Relaxed structures: amorphous SiO2/HfO2 with an oxide layer of 75% Gd and 25% Ti

Each slab has the added oxide between SiO2 below and HfO2 above. Learned potentials melted, quenched and relaxed it. DFT then relaxed only its middle, for up to 12 steps.

A slab (Gd6Hf24O109Si24Ti2), relaxed in r2SCAN:
165
Lattice="10.5 0 0 0 10.5 0 0 0 29" pbc="T T F"
O 0.84 8.941 5.133
O 9.098 7.178 5.375
O 3.725 9.862 5.396
O 5.346 7.885 5.452
O 8.989 4.465 5.637
O 6.382 10.398 5.586
O 1.665 0.791 5.699
O 8.192 1.866 5.792
O 4.191 5.452 5.828
Si 2.143 9.735 5.837
O 2.261 3.598 5.864
O 6.791 5.821 5.852
Si 9.937 8.491 5.912
Si 5.168 9.394 6.019
O 8.937 9.77 6.001
Si 8.383 5.905 6.122
Si 7.77 0.373 6.3
Si 5.375 6.476 6.25
Si 1.586 2.216 6.462
Si 9.028 3.075 6.489
O 0.037 2.566 6.668
Si 2.922 4.879 6.655
O 1.899 6.135 6.894
O 2.336 8.826 7.198
O 10.449 7.977 7.366
O 5.347 9.317 7.648
O 8.534 5.994 7.747
Si 1.474 7.513 7.674
O 2.355 1.893 7.848
O 5.153 6.781 7.847
O 7.542 0.557 7.896
O 8.458 3.424 7.987
O 3.437 4.273 8.086
Si 5.214 8.133 8.762
Si 2.932 2.97 8.901
Si 8.52 4.809 8.857
O 1.451 6.736 9.123
Si 7.241 10.268 9.366
O 10.026 4.837 9.496
O 6.616 8.709 9.482
O 4.063 7.89 9.84
O 3.993 2.324 9.88
O 7.363 5.029 9.936
Si 0.963 5.383 9.94
O 6.132 0.766 10.003
O 1.945 3.952 9.987
O 8.542 10.258 10.348
O 3.682 10.333 10.476
Si 4.723 1.053 10.677
O 1.819 8.575 11.001
Si 3.411 8.827 11.017
O 0.866 6.058 11.413
Si 6.961 4.817 11.53
O 9.755 8.287 11.604
O 5.346 4.649 11.701
Si 0.742 7.662 11.806
Si 9.13 9.797 11.82
O 7.894 3.523 11.928
Gd 3.337 3.327 12.129
O 4.729 1.559 12.179
O 10.387 0.18 12.339
O 4.09 8.559 12.446
O 7.379 6.07 12.49
O 2.159 1.491 12.925
O 10.351 2.697 12.896
O 7.949 9.929 12.946
Si 8.812 3.132 13.208
Si 0.597 1.289 13.33
Gd 4.825 6.419 13.26
O 1.214 7.711 13.333
O 3.299 4.771 13.595
Gd 3.842 0.081 13.886
O 8.148 1.875 13.948
Si 7.501 0.411 14.218
O 8.922 4.422 14.18
O 5.907 0.587 14.369
Ti 8.127 6.144 14.404
Si 0.555 7.264 14.745
O 9.443 7.593 14.683
O 6.328 6.073 14.807
O 0.513 0.845 14.902
O 3.638 6.756 15.068
O 0.873 5.772 15.175
Hf 2.981 4.898 15.64
O 4.322 9.258 15.627
O 7.941 10.38 15.673
O 3.42 1.172 15.818
O 1.215 8.316 15.817
O 1.625 3.466 15.879
O 4.724 4.053 15.934
O 8.276 5.715 16.18
Gd 10.084 4.434 16.532
Hf 3.114 7.978 16.501
Gd 9.798 9.513 16.521
Hf 1.656 1.605 16.597
Hf 6.385 4.901 16.6
Gd 5.451 0.504 16.654
O 7.296 3.303 17.438
O 2.602 6.114 17.439
O 10.333 2.417 17.457
O 1.097 10.336 17.617
O 5.385 6.154 17.667
O 3.379 8.991 18.22
O 6.206 9.582 18.22
O 10.45 5.646 18.418
O 9.165 8.844 18.428
O 5.213 2.041 18.475
O 2.193 2.276 18.497
O 7.681 5.896 18.932
O 8.683 1.04 19.248
Hf 7.175 2.471 19.27
Hf 0.088 2.392 19.397
Hf 2.242 5.882 19.443
Hf 1.799 9.64 19.389
Hf 7.837 9.679 19.535
O 3.794 4.535 19.583
Hf 5.571 5.933 19.576
Hf 3.725 2.435 19.687
O 8.968 3.651 19.68
Ti 9.169 5.491 19.709
Hf 4.824 9.191 19.654
O 3.532 0.294 19.896
O 3.997 7.213 19.855
O 1.296 7.718 20.01
O 1.107 4.138 20.142
O 6.337 0.537 20.209
O 0.805 0.668 20.183
O 6.256 4.049 20.165
O 6.428 7.878 20.151
O 2.498 2.382 21.735
O 7.747 2.393 21.726
O 2.5 5.888 21.733
O 7.75 5.88 21.726
O 2.496 9.385 21.734
O 7.744 9.381 21.725
O 5.22 2.387 21.921
O 10.473 2.387 21.92
O 5.223 5.885 21.919
O 10.476 5.888 21.925
O 5.219 9.387 21.922
O 10.47 9.387 21.92
Hf 1.09 0.636 22.216
Hf 6.336 0.636 22.209
Hf 1.092 4.136 22.217
Hf 6.343 4.136 22.212
Hf 1.092 7.637 22.218
Hf 6.339 7.636 22.208
Hf 3.758 2.384 23.316
Hf 9.005 2.386 23.31
Hf 3.76 5.884 23.314
Hf 9.005 5.883 23.312
Hf 3.755 9.384 23.317
Hf 9.003 9.384 23.309
O 2.464 0.635 23.688
O 4.906 0.636 23.741
O 7.713 0.637 23.674
O 10.153 0.635 23.738
O 2.469 4.137 23.686
O 4.911 4.135 23.739
O 7.716 4.138 23.687
O 10.157 4.134 23.74
O 2.466 7.637 23.69
O 4.909 7.634 23.738
O 7.714 7.633 23.678
O 10.155 7.637 23.742

A slab (Gd6Hf24O109Si24Ti2), relaxed in r2SCAN:
165
Lattice="10.5 0 0 0 10.5 0 0 0 29" pbc="T T F"
O 9.739 0.756 5.092
O 1.187 9.284 5.222
O 9.006 8.667 5.42
O 8.738 3.546 5.519
O 8.251 6.157 5.503
Si 10.173 9.781 5.678
O 3.973 8.956 5.821
O 6.047 0.08 5.937
O 2.245 6.961 5.879
Si 9.345 2.083 6.003
O 5.645 2.652 6.028
O 3.972 4.904 6.028
O 6.487 8.022 6.09
Si 2.411 8.58 6.093
Si 8.047 7.609 6.217
Si 8.325 4.835 6.44
O 3.032 2.526 6.546
Si 5.438 9.182 6.496
Si 6.451 1.424 6.74
O 0.265 2.458 6.669
Si 4.377 3.445 6.66
Si 2.793 5.747 6.807
O 8.058 1.578 6.863
Si 1.647 2.975 7.301
O 1.712 4.614 7.279
O 6.914 4.845 7.287
O 10.213 9.863 7.299
O 9.506 5.06 7.553
O 2.159 9.079 7.629
O 8.411 7.379 7.826
O 3.34 6.514 8.119
O 5.422 9.258 8.139
O 4.755 3.789 8.22
O 0.404 7.352 8.222
Si 0.667 8.96 8.243
O 5.941 1.275 8.273
Si 9.608 6.411 8.451
O 1.731 2.239 8.73
Si 6.05 4.673 8.668
Si 5.438 0.02 9.194
O 5.665 6.143 9.218
O 9.437 2.661 9.457
Si 4.089 6.357 9.523
O 7.008 3.913 9.711
O 0.7 9.509 9.731
Si 0.559 2.585 9.883
O 4.13 0.491 10.027
O 9.604 6.057 10.022
O 3.566 7.589 10.413
O 6.441 10.103 10.426
Si 8.231 3.179 10.455
O 0.821 4.059 10.503
O 3.789 5.077 10.549
O 8.94 10.358 10.609
O 0.598 1.362 10.936
Si 0.012 10.346 10.907
Si 10.221 5.088 11.213
Si 7.6 0.333 11.338
O 7.523 1.967 11.285
O 3.301 2.573 11.439
Si 3.755 1.008 11.548
O 8.919 4.134 11.574
Si 3.903 4.018 11.867
Ti 3.166 6.736 12.03
O 2.662 10.442 12.071
O 0.24 9.604 12.306
O 0.371 5.787 12.467
O 4.94 0.866 12.635
O 4.835 6.933 12.615
O 5.295 3.886 12.67
O 2.897 4.96 12.756
O 2.297 8.022 12.944
Gd 5.538 9.08 12.918
O 7.371 10.476 12.875
Si 1.687 9.552 13.03
Gd 6.419 2.066 13.954
Gd 5.784 5.697 14.258
O 6.87 7.894 14.257
Gd 1.362 5.169 14.434
O 1.589 9.987 14.535
O 7.191 4.095 14.707
O 1.317 2.844 14.9
O 4.522 8.821 14.874
O 3.836 4.99 15.246
O 8.44 1.854 15.316
O 9.769 5.362 15.364
O 6.406 0.167 15.743
O 1.448 7 15.657
O 4.8 2.515 15.759
Hf 8.782 3.757 15.872
Hf 6.205 8.558 15.96
Gd 2.595 8.859 16.034
Si 4.006 3.851 16.344
Ti 1.379 1.942 16.394
O 6.15 6.566 16.457
O 2.856 0.679 16.597
O 10.417 0.48 16.786
Gd 10.088 7.013 16.771
Hf 8.217 0.612 16.859
Hf 4.833 0.866 17.044
O 10.458 3.268 17.105
O 2.674 3.393 17.191
O 7.911 9.096 17.288
O 4.717 9.279 17.452
O 7.888 4.061 17.637
O 4.935 4.373 17.623
O 6.798 1.628 17.869
O 0.918 8.673 17.877
Hf 6.601 5.618 18.122
O 8.352 6.674 18.38
O 0.626 5.917 18.49
Hf 0.351 0.113 18.683
O 9.044 1.14 18.804
O 4.356 1.514 18.825
O 1.306 1.794 18.762
Hf 0.829 3.795 18.84
O 3.233 7.013 18.84
Hf 7.943 2.764 19.263
Hf 4.294 3.33 19.302
O 6.014 7.1 19.296
Hf 7.81 8.364 19.294
Hf 4.466 8.495 19.316
Hf 1.464 7.511 19.394
O 9.567 3.89 19.782
O 6.232 4.044 19.758
O 2.61 4.215 19.824
O 9.634 9.24 19.784
O 2.607 9.344 19.812
O 6.227 9.54 19.816
O 0.884 2.903 21.419
O 4.409 2.904 21.422
O 7.897 2.901 21.425
O 0.899 8.154 21.418
O 4.419 8.155 21.415
O 7.909 8.152 21.42
O 0.9 0.181 21.61
O 4.404 0.183 21.608
O 7.903 0.183 21.617
O 0.901 5.429 21.617
O 4.407 5.43 21.618
O 7.903 5.432 21.623
Hf 2.651 4.323 21.902
Hf 6.154 4.317 21.911
Hf 9.649 4.316 21.908
Hf 2.653 9.572 21.895
Hf 6.155 9.568 21.899
Hf 9.65 9.567 21.901
Hf 0.896 1.654 23.002
Hf 4.401 1.653 23.003
Hf 7.899 1.654 23.01
Hf 0.905 6.906 23.003
Hf 4.41 6.908 23.003
Hf 7.907 6.908 23.01
O 2.65 0.513 23.42
O 6.146 0.508 23.426
O 9.651 0.508 23.428
O 2.643 2.953 23.369
O 6.148 2.951 23.388
O 9.642 2.951 23.386
O 2.655 5.766 23.426
O 6.154 5.762 23.434
O 9.658 5.761 23.432
O 2.66 8.206 23.366
O 6.159 8.204 23.378
O 9.655 8.203 23.38

A slab (Gd6Hf24O109Si24Ti2), relaxed in r2SCAN:
165
Lattice="10.5 0 0 0 10.5 0 0 0 29" pbc="T T F"
O 8.508 2.124 5.239
O 8 7.351 5.25
O 0.157 7.94 5.207
O 2.84 7.321 5.289
O 0.565 1.267 5.394
O 2.162 9.77 5.403
O 5.884 2.443 5.479
O 5.411 6.386 5.454
O 3.276 1.653 5.61
O 7.429 4.682 5.607
O 9.048 9.944 5.605
Si 1.643 8.293 5.786
Si 9.534 1 5.872
Si 7.337 3.072 5.913
Si 6.974 6.236 5.926
Si 9.2 8.319 5.856
Si 1.981 0.748 6.019
Si 3.934 6.487 6.149
Si 4.66 1.943 6.428
O 3.195 5.057 6.374
O 4.979 0.571 7.244
O 1.437 8.235 7.383
O 9.583 1.3 7.476
O 7.467 2.858 7.521
O 4.41 3.12 7.518
O 7.012 6.582 7.527
O 9.196 7.953 7.459
O 4.149 7.168 7.59
O 1.915 0.639 7.664
Si 3.121 4.091 7.661
O 1.792 3.168 7.793
O 7.395 0.229 8.091
Si 8.22 1.629 8.279
Si 5.835 0.018 8.497
Si 8.152 7.243 8.487
Si 1.863 1.843 8.756
O 5.287 9.068 8.899
Si 1.453 8.009 8.978
O 3.228 4.88 9.091
O 0.966 6.477 9.144
Si 4.39 7.732 9.054
O 8.899 6.043 9.29
O 7.589 8.292 9.545
O 3.232 1.82 9.649
O 2.944 8.175 9.618
O 5.722 1.081 9.687
O 8.342 2.166 9.799
O 0.744 1.941 9.905
O 0.503 8.947 9.931
O 5.212 3.626 10.045
O 5.027 6.511 9.974
Si 10.3 5.915 10.113
Si 4.673 2.125 10.251
Si 4.345 5.018 10.258
O 0.186 4.431 10.529
Si 7.49 8.622 11.11
Si 0.559 2.978 11.178
Si 8.208 2.676 11.368
O 10.234 6.928 11.394
Si 10.407 8.571 11.422
O 6.329 9.727 11.429
O 8.915 9.254 11.602
O 7.511 4.073 11.748
O 4.781 1.635 11.866
O 4.148 4.933 11.861
O 9.717 2.553 11.973
O 7.243 7.34 12.029
O 7.398 1.506 12.155
O 1.819 3.025 12.162
Si 6.098 0.612 12.262
O 0.748 8.972 12.709
Gd 6.183 5.527 12.757
Gd 3.576 3.037 13.376
O 5.913 0.138 13.774
O 5.298 7.568 13.806
O 2.658 7.39 14.127
Gd 7.454 8.276 14.145
O 9.429 7.332 14.368
Hf 0.81 7.987 14.479
O 3.497 1.286 14.638
O 5.099 4.388 14.552
Si 4.068 7.677 14.812
O 7.141 6.142 14.954
Ti 5.531 0.046 15.592
O 4.076 9.151 15.659
Hf 2.249 0.433 15.844
Gd 9.261 5.493 15.752
O 0.936 9.42 15.762
O 6.963 9.55 15.853
Ti 5.974 5.091 15.995
O 0.989 1.876 16.108
O 4.258 6.633 16.096
O 7.514 3.978 16.164
O 0.725 6.698 16.186
O 5.776 1.576 16.586
O 3.235 0.567 17.544
O 9.889 4.193 17.553
Hf 7.369 2.637 17.666
O 5.488 3.952 17.701
O 6.206 6.423 17.653
O 8.977 6.515 17.657
Hf 4.266 7.731 17.818
Hf 0.412 7.785 17.824
O 9.067 1.681 17.924
Hf 0.523 2.573 17.883
O 9.254 8.949 17.876
O 2.5 3.293 17.958
O 2.376 8.458 17.984
O 5.801 8.995 18.006
Hf 4.232 2.317 18.321
Hf 7.572 7.827 18.354
O 6.321 1.511 18.991
O 0.952 0.998 19.065
O 4.154 6.289 19.162
O 0.538 6.355 19.209
Hf 9.378 5.152 19.311
Gd 9.447 0.021 19.377
O 7.62 3.856 19.401
Gd 2.334 5.001 19.373
Hf 5.878 5.163 19.372
Hf 2.386 10.116 19.396
Hf 5.654 10.269 19.581
O 3.962 0.986 19.823
O 7.593 6.414 19.802
O 0.406 3.727 19.868
O 4.292 3.717 19.919
O 4.083 8.928 19.905
O 0.655 9.033 19.864
O 7.493 9.213 19.912
O 2.337 4.904 21.56
O 5.835 4.911 21.558
O 9.336 4.905 21.555
O 2.338 10.152 21.559
O 5.836 10.16 21.555
O 9.333 10.156 21.556
O 5.835 2.383 21.75
O 9.336 7.628 21.747
O 2.335 2.375 21.752
O 9.336 2.378 21.752
O 2.335 7.625 21.753
O 5.835 7.633 21.756
Hf 0.587 3.492 22.041
Hf 4.085 3.496 22.041
Hf 7.586 3.496 22.038
Hf 0.586 8.742 22.038
Hf 4.084 8.745 22.043
Hf 7.586 8.746 22.039
Hf 2.335 0.906 23.143
Hf 5.835 0.91 23.14
Hf 9.334 0.907 23.141
Hf 2.335 6.156 23.145
Hf 5.835 6.159 23.144
Hf 9.335 6.158 23.139
O 0.585 4.862 23.512
O 4.086 4.863 23.516
O 7.586 4.864 23.512
O 0.584 10.112 23.51
O 4.087 10.114 23.516
O 7.585 10.114 23.514
O 0.585 2.053 23.57
O 4.085 2.055 23.567
O 7.584 2.057 23.565
O 0.582 7.304 23.567
O 4.083 7.305 23.571
O 7.588 7.306 23.566

A slab (Gd6Hf24O109Si24Ti2), relaxed in r2SCAN:
165
Lattice="10.5 0 0 0 10.5 0 0 0 29" pbc="T T F"
O 2.934 7.616 5.033
O 2.021 5.082 5.186
O 2.283 10.496 5.401
O 10.009 3.853 5.552
O 4.697 5.555 5.591
Si 3.159 6.142 5.717
O 1.854 2.555 5.806
O 7.084 4.106 5.807
Si 2.674 8.983 5.915
Si 1.091 3.98 5.985
O 6.705 0.15 6.165
Si 2.622 1.268 6.385
O 4.266 1.364 6.372
Si 8.585 3.684 6.398
O 9.384 10.019 6.362
Si 6.032 5.204 6.481
O 4.204 9.258 6.492
O 8.49 2.088 6.742
O 6.965 6.523 6.734
O 1.292 8.655 6.746
Si 5.177 0.056 6.772
Si 8.154 0.487 6.893
O 9.471 7.399 6.965
Si 10.236 8.835 7.157
O 2.877 6.383 7.304
O 1.141 4.42 7.551
O 8.774 4.814 7.578
Si 8.352 6.4 7.597
O 2.164 1.002 7.944
O 5.543 4.683 7.955
O 5.476 10.496 8.335
Si 2.068 5.465 8.367
O 8.065 0.122 8.471
O 10.206 9.215 8.738
O 5.28 2.485 8.88
O 3.158 4.371 8.953
Si 4.714 3.974 9.109
O 8.444 6.496 9.231
O 1.389 6.398 9.448
Si 5.225 1.036 9.546
Si 2.224 0.998 9.592
Si 9.124 10.197 9.594
O 9.826 4.049 10.035
O 3.729 0.985 10.141
O 1.391 2.309 10.065
O 9.62 1.18 10.168
Si 9.191 5.569 10.371
O 1.69 10.194 10.438
Si 10.371 2.594 10.562
O 5.069 4.317 10.635
O 8.153 9.488 10.72
O 6.254 0.811 10.753
O 3.31 6.298 11.108
Si 1.602 6.463 11.086
O 10.209 6.57 11.175
O 8.04 5.155 11.425
Si 4.352 5.256 11.739
Si 7.005 10.21 11.668
O 1.429 4.985 11.816
O 1.652 7.92 11.917
Si 1.374 9.51 11.865
O 5.712 6.158 12.149
O 10.295 9.655 12.134
O 10.36 2.658 12.228
O 5.892 9.162 12.266
Si 7.167 5.544 12.689
O 7.734 0.393 12.947
O 3.993 4.423 13.057
Ti 0.528 4.273 13.156
O 1.946 10.263 13.241
Gd 9.689 7.748 13.267
O 7.533 6.977 13.419
Ti 5.594 7.735 13.417
Gd 9.872 0.814 13.562
O 6.99 4.332 13.687
O 9.956 5.549 13.761
O 4.094 6.975 14.01
O 1.721 4.401 14.494
O 3.735 1.038 14.598
Si 2.329 0.253 14.774
O 9.346 9.491 14.801
Hf 3.681 5.1 14.91
O 0.475 7.452 15.059
O 6.128 8.424 15.071
O 1.055 1.234 15.228
Gd 7.272 10.398 15.174
O 8.798 1.64 15.502
O 6.101 1.839 15.521
Gd 7.59 3.626 15.554
O 9.904 3.895 15.581
Si 4.52 1.83 15.789
Hf 0.475 5.66 15.82
O 2.399 9.638 15.946
O 3.909 3.298 16.072
O 5.157 5.704 16.222
O 2.387 5.747 16.359
O 7.827 5.66 16.536
Hf 6.43 7.172 16.648
Gd 0.245 8.928 16.615
Hf 10.413 2.328 16.677
O 7.562 9.316 17.114
O 4.181 1 17.177
O 10.256 6.58 17.636
O 1.455 3.238 17.77
O 9.896 0.76 17.909
O 4.811 7.756 17.87
O 1.942 7.92 17.864
Hf 3.342 9.451 18.046
O 9.445 3.735 18.121
Gd 3.595 5.905 18.136
Hf 3.317 2.382 18.428
O 2.062 0.384 18.491
Hf 8.536 5.536 18.479
O 7.204 7.087 18.537
Hf 8.203 10.264 18.675
O 4.486 4.012 18.877
O 10.224 9.126 19.224
O 5.001 9.835 19.176
O 7.142 1.216 19.327
Hf 0.874 7.381 19.526
Hf 0.464 3.859 19.612
O 1.974 5.568 19.685
Hf 0.489 0.554 19.783
Hf 5.819 7.983 19.759
O 1.858 2.318 19.952
O 7.372 4.84 20.02
O 2.689 8.643 19.978
O 4.29 1.854 20.089
O 9.883 5.689 20.057
O 7.391 9.319 20.189
O 9.891 2.196 20.274
O 4.709 6.234 20.619
Hf 5.585 4.13 20.721
Hf 5.715 0.528 20.757
O 7.118 7.267 21.286
O 1.584 0.162 21.46
O 6.498 2.55 21.468
O 5.111 8.854 21.461
O 9.595 0.137 21.583
O 1.219 4.018 21.585
O 1.438 7.278 21.599
Hf 2.795 2.026 21.722
Hf 8.434 5.706 21.839
O 9.481 7.496 21.837
Hf 8.401 1.883 21.874
O 3.844 3.844 21.874
Hf 2.738 5.639 21.899
Hf 3.026 9.063 21.908
O 4.022 0.486 22.146
O 9.09 3.802 22.078
O 7.094 0.299 22.242
Hf 8.097 9.005 22.244
O 6.525 5.218 22.619
Hf 5.652 7.082 22.698
O 3.656 7.229 22.96
Hf 0.402 0.236 23.172
Hf 0.226 3.851 23.279
Hf 0.341 7.389 23.298
O 1.615 2.067 23.384
O 1.695 9.114 23.538
O 9.61 1.885 23.566
O 1.607 5.493 23.608
O 9.631 5.676 23.619
O 6.927 8.209 23.649
O 9.668 9.146 23.723

A slab (Gd6Hf24O109Si24Ti2), relaxed in r2SCAN:
165
Lattice="10.5 0 0 0 10.5 0 0 0 29" pbc="T T F"
O 0.076 7.246 5.082
O 2.615 6.814 5.258
O 7.717 6.801 5.611
O 5.443 2.107 5.749
O 3.907 4.44 5.662
O 1.752 9.341 5.724
O 6.523 4.466 5.799
Si 1.427 7.761 5.833
O 3.986 0.092 5.908
O 5.176 6.732 5.9
Si 9.23 7.217 6.011
Si 3.738 6.014 6.09
O 6.92 10.473 6.094
Si 5.208 3.607 6.226
O 9.103 8.836 6.197
Si 5.449 0.635 6.428
Si 6.545 5.991 6.367
Si 2.524 10.424 6.655
O 1.488 1.186 6.881
Si 8.323 10.082 6.865
O 9.348 0.839 7.067
O 10.342 3.313 7.095
O 9.539 5.99 7.055
O 1.266 7.563 7.45
Si 0.108 1.765 7.576
O 3.376 6.123 7.675
O 5.057 3.62 7.842
Si 10.142 4.735 7.876
O 5.37 0.556 8.047
O 6.45 5.825 8.018
O 2.964 9.984 8.174
O 7.96 9.428 8.291
Si 2.001 6.512 8.446
O 1.083 5.178 8.486
Si 5.653 4.68 8.905
Si 4.172 0.146 9.053
O 0.244 1.813 9.194
O 9.208 4.767 9.254
O 4.478 5.216 9.843
O 4.695 9.355 9.834
O 6.68 3.974 9.941
O 2.422 6.891 9.949
Si 8.007 9.214 9.878
O 3.685 1.267 10.073
O 9.497 8.682 10.329
O 6.911 8.151 10.419
O 7.741 0.144 10.567
Si 0.317 2.268 10.754
Si 9.639 4.934 10.816
Si 3.607 6.135 10.828
O 0.334 3.872 10.988
Si 5.444 8.604 11.039
O 10.113 6.379 11.444
O 4.559 7.293 11.443
O 9.567 1.657 11.541
O 1.619 1.776 11.511
Si 6.925 3.836 11.529
Si 3.139 1.286 11.6
Si 9.989 8.005 11.708
Si 8.09 1.079 11.829
O 7.026 2.275 11.904
O 8.438 4.474 11.859
O 2.911 5.192 11.949
O 1.018 8.368 12.195
O 5.615 9.594 12.258
O 2.992 10.316 12.342
O 4.074 2.23 12.445
O 5.885 4.543 12.491
O 9.086 8.454 12.956
Si 1.789 9.508 13.163
O 8.059 0.343 13.256
Hf 4.204 3.984 13.427
Gd 1.648 6.254 13.607
O 0.797 0.085 13.783
Si 8.32 9.441 14.021
O 0.336 4.457 14.101
O 3.742 5.864 14.119
O 2.643 8.529 14.136
Ti 9.074 4.414 14.219
Gd 4.771 9.686 14.191
O 8.965 2.515 14.418
O 8.434 6.068 14.405
O 6.887 8.829 14.402
O 2.665 3.016 14.652
O 5.257 3.134 14.936
Gd 0.623 1.919 14.972
O 9.05 9.7 15.448
Gd 7.162 2.272 15.738
Gd 6.984 7.031 15.691
O 1.967 6.133 15.847
Ti 3.844 6.72 15.768
O 4.86 8.229 15.835
O 5.115 0.692 16.033
O 5.316 5.652 16.026
Hf 3.75 2.343 16.128
O 8.482 4.147 16.191
O 2.282 1.007 16.351
O 7.444 0.769 17.439
O 10.346 1.054 17.382
O 7.183 8.704 17.365
O 3.286 3.789 17.458
O 0.328 8.963 17.531
Hf 9.013 9.89 17.469
O 10.482 6.285 17.613
Hf 1.81 5.276 17.663
O 3.555 6.548 17.732
O 6.315 3.038 17.762
O 7.307 6.032 17.772
Hf 5.602 10.028 17.752
O 3.633 9.525 17.9
Hf 1.776 10.285 17.93
O 0.475 3.767 18.004
Gd 5.221 4.859 18.034
Hf 9.056 4.891 17.953
Hf 10.469 2.135 19.122
Hf 7.213 1.918 19.163
O 8.723 3.339 19.169
Hf 7.214 7.473 19.191
Hf 0.159 7.597 19.182
O 8.906 8.661 19.17
Hf 3.654 7.834 19.27
O 5.521 8.632 19.271
O 5.598 0.748 19.404
O 1.621 0.995 19.487
O 1.816 6.106 19.549
O 1.854 8.724 19.474
O 8.924 0.817 19.609
O 5.397 6.201 19.706
O 8.948 6.155 19.678
O 0.133 2.075 21.279
O 3.624 2.074 21.278
O 7.13 2.07 21.276
O 0.136 7.322 21.259
O 3.62 7.322 21.261
O 7.13 7.316 21.257
O 0.132 4.793 21.471
O 3.632 4.793 21.471
O 7.131 4.788 21.462
O 0.134 10.046 21.461
O 3.63 10.047 21.461
O 7.132 10.043 21.455
Hf 1.881 5.91 21.75
Hf 5.382 5.904 21.745
Hf 8.882 5.903 21.745
Hf 1.882 0.666 21.759
Hf 5.382 0.66 21.753
Hf 8.883 0.66 21.754
Hf 0.134 8.57 22.846
Hf 3.63 8.572 22.847
Hf 7.132 8.569 22.841
Hf 0.131 3.323 22.866
Hf 3.631 3.324 22.865
Hf 7.131 3.321 22.862
O 1.881 2.027 23.241
O 5.382 2.025 23.231
O 8.881 2.023 23.234
O 1.88 7.277 23.224
O 5.38 7.276 23.212
O 8.883 7.273 23.213
O 1.881 4.472 23.284
O 5.385 4.47 23.284
O 8.878 4.468 23.283
O 1.882 9.72 23.278
O 5.384 9.716 23.273
O 8.88 9.713 23.271
